Relaxed point defects in CuO2Sr2Cl (R-3m)

Each is one defect in a periodic cell, named by the atoms that it adds and removes. Nearby atoms may have rearranged, and its site needn't be the most stable one. Unless it was free, the lattice is the bulk crystal's, which may come from another functional.

Cl in place of one Cu atom (Cl9Cu7O16Sr16, charge -4), relaxed in r2SCAN:
48
Lattice="-8.0235 -6.9485 0 8.0235 -6.9485 0 2.0059 -5.7904 9.1528" pbc="T T T"
Cu 0.023 -6.953 0.12
Cu 3.881 -6.9 0.115
Cu 1.975 -3.568 0.122
O -1.937 -10.413 1.705
O 1.936 -10.433 1.783
O -4 -7.051 1.785
O -2.17 -3.529 1.775
O 0.051 -6.896 1.939
O 1.996 -3.589 1.941
O 3.779 -6.901 1.952
Sr -2.014 -12.818 2.242
Sr -0.101 -2.293 2.246
Sr -3.98 -9.349 2.404
Sr 3.919 -9.252 2.42
Sr -2.061 -5.799 2.429
Sr 1.958 -12.799 2.453
Sr -0.006 -9.263 2.484
O -0.03 -13.923 2.56
Sr 1.951 -5.784 3.124
Cl -3.613 -11.434 4.501
Cl -0.417 -4.357 4.487
Cl 2.209 -15.146 4.624
Cl 3.925 -11.661 4.621
Cl 2.006 -8.545 4.57
Cl -2.003 -8.058 4.568
Cl 0.034 -11.458 4.695
Cl 5.741 -8.182 4.662
O 1.935 -5.813 5.892
Sr 0.029 -13.923 6.488
Sr 2.035 -17.463 6.609
Sr 3.885 -6.949 6.718
Sr 3.989 -13.881 6.755
Sr -2.043 -10.505 6.827
Sr 5.996 -10.401 6.821
Sr 0.022 -6.866 6.845
Sr 1.939 -10.416 6.87
O 0.048 -16.191 7.233
O 4.016 -16.164 7.303
O -1.928 -12.89 7.299
O -0.108 -9.248 7.289
O 5.935 -12.719 7.423
O 1.954 -12.764 7.454
O 3.987 -9.307 7.456
Cl -4.735 -11.985 8.806
Cu 0.051 -16.199 9.047
Cu 3.985 -16.145 9.122
Cu -1.885 -12.88 9.12
Cu -0.102 -9.219 9.114

Cl in place of one Cu atom (Cl9Cu7O16Sr16, charge -3, atomic moments summing to 0.3 μB), relaxed in r2SCAN:
48
Lattice="-8.0235 -6.9485 0 8.0235 -6.9485 0 2.0059 -5.7904 9.1528" pbc="T T T"
Cu 0.029 -6.955 0.114
Cu 3.887 -6.884 0.117
Cu 1.961 -3.576 0.133
O -1.961 -10.422 1.727
O 1.947 -10.432 1.772
O -4.004 -7.038 1.774
O -2.14 -3.514 1.77
O 0.052 -6.91 1.928
O 3.81 -6.894 1.94
O 1.994 -3.593 1.946
Sr -0.088 -2.302 2.336
Sr -2.009 -12.809 2.353
Sr 1.948 -12.802 2.429
Sr -3.997 -9.331 2.425
Sr 3.93 -9.253 2.418
Sr -2.053 -5.801 2.414
O -0.036 -13.933 2.517
Sr -0.002 -9.271 2.481
Sr 1.951 -5.797 3.098
Cl -3.641 -11.419 4.521
Cl -0.423 -4.392 4.507
Cl 2.179 -15.14 4.626
Cl 3.931 -11.652 4.614
Cl 2.001 -8.536 4.555
Cl -1.981 -8.05 4.587
Cl 0.009 -11.484 4.674
Cl 5.77 -8.17 4.655
O 1.932 -5.815 5.897
Sr 0.029 -13.942 6.532
Sr 2.047 -17.458 6.589
Sr 4.012 -13.879 6.745
Sr 3.894 -6.927 6.685
Sr -2.009 -10.484 6.808
Sr 1.951 -10.457 6.807
Sr 5.953 -10.375 6.779
Sr 0.005 -6.869 6.757
O 0.027 -16.238 7.275
O 4.038 -16.162 7.304
O -1.928 -12.863 7.298
O -0.041 -9.242 7.31
O 5.959 -12.673 7.442
O 1.969 -12.789 7.453
O 3.934 -9.276 7.477
Cl -4.835 -12.029 8.8
Cu 0.036 -16.208 9.079
Cu 3.999 -16.151 9.118
Cu -1.903 -12.865 9.113
Cu -0.073 -9.223 9.12

Sr in place of one Cl atom (Cl7Cu8O16Sr17, charge +1), loosely relaxed in r2SCAN:
48
Lattice="-8.0235 -6.9485 0 8.0235 -6.9485 0 2.0059 -5.7904 9.1528" pbc="T T T"
Cu 0.051 -13.78 0.049
Cu -2.036 -10.314 0.115
Cu -3.864 -7.121 0.121
Cu -0.124 -7.059 0.087
Cu 3.966 -6.821 0.12
O 6.005 -10.013 1.732
O 1.564 -3.686 1.738
O 0.075 -13.708 1.849
O 2.481 -10.681 1.779
O -0.253 -7.174 1.92
O 3.937 -6.779 1.917
O -2.008 -10.216 1.954
Sr 0.411 -9.615 1.961
O -3.731 -7.226 1.961
Sr -2.036 -5.361 2.075
Sr -4.412 -9.618 2.184
Sr -2.01 -12.661 2.527
Sr 2.23 -12.898 2.592
Sr 4.053 -9.086 2.623
Sr 7.974 -9.073 2.561
Sr 1.801 -5.906 2.574
Sr -1.935 -8.152 3.395
Cl 0.089 -11.599 4.497
Cl 1.889 -8.182 4.537
Cl 2.005 -15.137 4.596
Cl -4.121 -11.628 4.561
Cl 4.108 -11.532 4.581
Cl -0.093 -4.556 4.566
Cl 6.02 -8.002 4.654
Sr 1.98 -10.461 6.622
Sr 2.016 -17.356 6.707
Sr 0.015 -13.911 6.698
Sr -1.951 -10.437 6.688
Sr 6.006 -10.395 6.732
Sr -0.043 -6.886 6.746
Sr 4.1 -13.923 6.793
Sr 4.002 -6.932 6.756
O 3.952 -9.273 7.325
O 0.034 -9.242 7.314
O 4.052 -16.276 7.38
O 2.015 -5.752 7.403
O 0.006 -16.2 7.481
O -1.972 -12.785 7.482
O 2.004 -12.763 7.451
O 6.017 -12.655 7.482
Cu 4.341 -16.412 9.134
Cu 3.723 -9.389 9.098
Cu 0.018 -9.02 9.085

Sr in place of one Cl atom (Cl7Cu8O16Sr17, charge +3), relaxed in r2SCAN:
48
Lattice="-8.0235 -6.9485 0 8.0235 -6.9485 0 2.0059 -5.7904 9.1528" pbc="T T T"
Cu 3.954 -6.906 0.056
Cu -3.946 -7.28 0.194
Cu -2.011 -10.338 0.34
O -2.049 -3.319 1.385
Sr 0.282 -9.045 1.588
O 2.205 -10.466 1.68
O -0.05 -6.694 1.738
O 1.868 -3.499 1.749
O 0.044 -13.838 1.755
O 3.974 -6.856 1.86
O -3.92 -7.022 1.973
O -1.836 -10.126 2.205
Sr -2.044 -5.544 2.303
Sr -1.955 -12.717 2.43
Sr -4.218 -9.343 2.403
Sr 4.073 -9.197 2.443
Sr -0.07 -2.259 2.361
Sr 2.058 -12.742 2.502
Sr 1.959 -5.721 2.564
Cl 1.497 -8.213 4.376
Cl 6.032 -8.159 4.55
Cl 2.049 -15.116 4.586
Cl 0.043 -11.892 4.609
Cl 4.079 -11.558 4.559
Sr -1.262 -9.46 4.552
Cl -0.086 -4.63 4.634
Cl -3.694 -11.362 4.719
Sr 1.903 -10.426 6.537
Sr 4.005 -7.08 6.598
Sr 1.995 -17.316 6.709
Sr 0.016 -14.058 6.742
Sr 3.934 -13.77 6.741
Sr 5.991 -10.393 6.807
O -0.378 -9.263 6.892
Sr 0.067 -6.757 6.907
O 4.049 -16.137 7.259
O 1.906 -12.671 7.32
O 3.87 -9.345 7.301
O 2.17 -5.724 7.313
O 5.988 -12.725 7.402
Sr -2.205 -10.843 7.408
O -2.026 -13.182 7.556
O 0.013 -16.299 7.711
Cu -0.161 -9.181 8.752
Cu 4.164 -16.17 9.049
Cu -5.878 -12.663 9.118
Cu 1.917 -12.439 9.085
Cu 3.851 -9.342 9.102

Sr in place of one Cl atom (Cl7Cu8O16Sr17, charge +2, atomic moments summing to 0.2 μB), loosely relaxed in r2SCAN:
48
Lattice="-8.0235 -6.9485 0 8.0235 -6.9485 0 2.0059 -5.7904 9.1528" pbc="T T T"
Cu 0.065 -13.785 0.05
Cu -2.012 -10.28 0.111
Cu -0.163 -7.06 0.112
Cu 3.965 -6.83 0.124
Cu -3.826 -7.128 0.171
O 6.001 -9.984 1.704
O 1.521 -3.702 1.715
O 0.084 -13.713 1.85
O 2.51 -10.683 1.768
O -0.289 -7.179 1.941
O 3.925 -6.772 1.92
O -2.002 -10.191 1.953
Sr 0.436 -9.628 1.977
O -3.72 -7.231 2.007
Sr -4.438 -9.651 2.102
Sr -2.032 -5.313 2.069
Sr -2.002 -12.66 2.501
Sr 2.22 -12.896 2.58
Sr 4.056 -9.071 2.64
Sr 7.966 -9.063 2.572
Sr 1.781 -5.915 2.565
Sr -1.954 -8.178 3.365
Cl -4.068 -11.524 4.54
Cl 0.045 -11.531 4.491
Cl 1.777 -8.219 4.495
Cl 2.11 -15.157 4.575
Cl 4.151 -11.634 4.571
Cl -0.151 -4.628 4.553
Cl 6.021 -7.995 4.665
Sr 1.979 -10.467 6.617
Sr 2.029 -17.354 6.728
Sr 0.019 -13.912 6.695
Sr -1.95 -10.479 6.705
Sr 4.069 -13.898 6.839
Sr 6.007 -10.394 6.754
Sr -0.017 -6.877 6.766
Sr 4.02 -6.928 6.772
O 3.943 -9.271 7.308
O 0.024 -9.249 7.296
O 4.076 -16.261 7.373
O 2.031 -5.753 7.402
O 0.019 -16.193 7.482
O -1.954 -12.79 7.541
O 1.986 -12.753 7.482
O 6.023 -12.67 7.484
Cu 4.366 -16.392 9.128
Cu 3.697 -9.399 9.077
Cu 0.004 -9.007 9.064

Cu in place of one O atom (Cl8Cu9O15Sr16, charge +1), relaxed in r2SCAN:
48
Lattice="-8.0235 -6.9485 0 8.0235 -6.9485 0 2.0059 -5.7904 9.1528" pbc="T T T"
Cu -0.033 -13.915 0.514
O -2.089 -10.231 1.772
O 2.08 -10.216 1.759
O -0.001 -6.965 1.767
O -3.94 -6.943 1.762
O 3.934 -6.943 1.763
O -2.092 -3.646 1.773
O 2.112 -3.649 1.775
Sr 2.295 -12.488 2.32
Sr 0.01 -2.749 2.336
Sr -2.334 -12.482 2.382
Sr -4.1 -9.193 2.507
Sr -0.004 -9.249 2.457
Sr 4.106 -9.195 2.485
Sr -1.97 -5.903 2.543
Sr 1.969 -5.906 2.547
Cu -0.022 -13.945 2.913
Cl 1.837 -14.941 4.414
Cl -0.001 -11.726 4.406
Cl 6.202 -8.025 4.416
Cl 4.041 -11.538 4.562
Cl -1.995 -8.138 4.603
Cl -4.112 -11.589 4.662
Cl 2.028 -8.092 4.677
Cl 0.057 -4.694 4.656
Sr 4.013 -13.883 6.631
Sr -2.03 -10.425 6.647
Sr 6.04 -10.419 6.647
Sr 0.003 -13.883 6.681
Sr 2.025 -10.432 6.686
Sr 1.995 -17.438 6.893
Sr 0.029 -6.959 6.873
Sr 3.948 -6.922 6.884
O -0.001 -16.198 7.335
O 4 -16.193 7.32
O -2.011 -12.735 7.321
O 2.017 -12.744 7.312
O 6.009 -12.728 7.323
O -0.009 -9.319 7.333
O 4.044 -9.276 7.334
O 1.981 -5.804 7.813
Cu -0.063 -16.086 9.128
Cu 4.059 -16.068 9.113
Cu -1.939 -12.731 9.117
Cu 2.013 -12.748 9.115
Cu 5.94 -12.725 9.118
Cu -0.07 -9.41 9.126
Cu 4.105 -9.385 9.128

Cu in place of one O atom (Cl8Cu9O15Sr16, charge -1), relaxed in r2SCAN:
48
Lattice="-8.0235 -6.9485 0 8.0235 -6.9485 0 2.0059 -5.7904 9.1528" pbc="T T T"
Cu -2.023 -10.318 0.04
Cu 2.016 -10.314 0.034
Cu -4.007 -6.909 0.042
Cu 0.001 -6.922 0.036
Cu 4.006 -6.911 0.039
Cu -2.015 -3.487 0.045
Cu 2.027 -3.481 0.039
Cu 0.008 -13.712 0.182
O -2.048 -10.33 1.85
O 2.042 -10.324 1.844
O -4.028 -6.902 1.845
O 0.001 -6.936 1.84
O 4.018 -6.906 1.844
O -2.045 -3.52 1.889
O 2.034 -3.53 1.881
Sr -2.028 -12.646 2.4
Sr 2.02 -12.64 2.397
Sr -4.059 -9.221 2.502
Sr -0.003 -9.242 2.502
Sr 4.049 -9.219 2.518
Sr -2.012 -5.801 2.522
Sr 2.01 -5.803 2.542
Sr -0.005 -2.409 2.515
Cl 1.963 -14.969 4.561
Cl 0.007 -11.573 4.551
Cl -4.014 -11.539 4.603
Cl 3.993 -11.545 4.606
Cl -2.02 -8.07 4.611
Cl 6.07 -8.016 4.551
Cl 0.011 -4.637 4.623
Cl 2.004 -8.092 4.651
Sr -0.012 -13.809 6.702
Sr 4.019 -13.811 6.702
Sr -2.076 -10.399 6.702
Sr 6.085 -10.396 6.701
Sr 2.001 -17.276 6.8
Sr 2.009 -10.335 6.82
Sr 0.042 -6.927 6.84
Sr 3.968 -6.909 6.816
O 4.142 -9.295 7.349
O 2.001 -5.622 7.346
O -0.009 -16.093 7.388
O 4.014 -16.095 7.383
O -2.018 -12.706 7.394
O 2.005 -12.684 7.388
O 6.029 -12.706 7.391
O -0.119 -9.325 7.354
Cu 2.015 -7.929 8.912

Cu in place of one O atom (Cl8Cu9O15Sr16, charge -4, atomic moments summing to 0.4 μB), loosely relaxed in r2SCAN:
48
Lattice="-8.0235 -6.9485 0 8.0235 -6.9485 0 2.0059 -5.7904 9.1528" pbc="T T T"
Cu -2.007 -10.32 0.047
Cu 2.072 -10.294 0.04
Cu -7.294 -7.267 0.007
Cu 0.05 -7.014 0.036
Cu 1.927 -2.53 0.022
Cu 4.17 -6.988 0.065
Cu -1.93 -3.313 0.051
Cu 6.529 -7.774 0.447
O 0.037 -7.019 1.838
O -3.913 -6.871 1.808
O 2.007 -3.598 1.812
O -2.062 -10.291 1.859
O 2.133 -10.294 1.861
O 3.927 -6.8 1.929
O -1.913 -3.642 1.919
Sr 2.135 -12.665 2.279
Sr 4.202 -9.184 2.316
Sr -2.084 -12.603 2.428
Sr -4.139 -9.175 2.366
Sr 0.074 -2.422 2.4
Sr 0.05 -9.311 2.482
Sr -1.971 -5.868 2.516
Sr 1.963 -5.764 2.587
Cl 1.978 -14.959 4.541
Cl 0.043 -11.621 4.536
Cl 6.155 -8.086 4.515
Cl 4.049 -11.55 4.609
Cl -3.974 -11.434 4.613
Cl 2.001 -8.215 4.569
Cl -1.976 -8.141 4.638
Cl 0.001 -4.615 4.684
Sr 4.07 -6.979 6.55
Sr 0.017 -13.869 6.718
Sr 4.05 -13.865 6.683
Sr 2.092 -10.377 6.818
Sr 6.025 -10.392 6.819
Sr 0.023 -7.006 6.797
Sr -2.013 -10.466 6.944
Sr 2.044 -17.503 7.135
O 2.07 -5.912 7.15
O -1.941 -12.783 7.317
O 0.038 -9.371 7.337
O 0.025 -16.163 7.39
O 4.008 -16.119 7.371
O 2.044 -12.737 7.387
O 5.991 -12.702 7.365
O 4.072 -9.268 7.363
Cu -2.786 -13.107 9.128

Cu in place of one Sr atom (Cl8Cu9O16Sr15, charge -1), loosely relaxed in r2SCAN:
48
Lattice="-8.0235 -6.9485 0 8.0235 -6.9485 0 2.0059 -5.7904 9.1528" pbc="T T T"
Cu -2.023 -10.598 0.041
Cu -3.957 -6.893 0.022
Cu -0.08 -6.885 0.019
O 3.996 -6.928 1.748
O -0.012 -13.896 1.756
O -2.031 -10.403 1.842
O 1.992 -10.422 1.758
O -4.041 -6.91 1.818
O -0.009 -6.909 1.816
O -2.014 -3.466 1.761
O 1.977 -3.46 1.765
Sr -2.004 -12.741 2.444
Sr -4.03 -9.242 2.421
Sr -0.027 -9.247 2.406
Sr 3.998 -9.244 2.401
Sr 2.004 -5.77 2.43
Sr 1.96 -12.733 2.481
Sr -2.025 -5.77 2.457
Sr -0.019 -2.29 2.477
Cl 2.042 -15.108 4.501
Cl -3.984 -11.591 4.544
Cl 3.954 -11.57 4.54
Cl -0.006 -11.455 4.47
Cl 5.941 -8.151 4.484
Cl 2.007 -8.055 4.536
Cl -2.028 -8.047 4.546
Cl -0.01 -4.634 4.526
Sr 2.013 -17.366 6.63
Sr -1.964 -10.358 6.606
Sr 1.948 -10.358 6.615
Sr 5.989 -10.411 6.624
Sr 3.847 -13.895 6.666
Sr 4.164 -6.944 6.674
Sr -0.01 -6.843 6.702
O 4.039 -16.203 7.31
O 5.886 -12.763 7.296
O -0.009 -9.16 7.31
O 3.971 -9.249 7.315
O 2.12 -5.819 7.302
Cu -0.006 -12.847 7.449
O -1.857 -12.684 7.364
O 1.845 -12.683 7.361
O -0.008 -16.687 7.453
Cu 4.015 -16.208 9.11
Cu -5.96 -12.748 9.106
Cu 5.935 -12.737 9.099
Cu 3.974 -9.257 9.116
Cu -0.004 -9.226 9.112
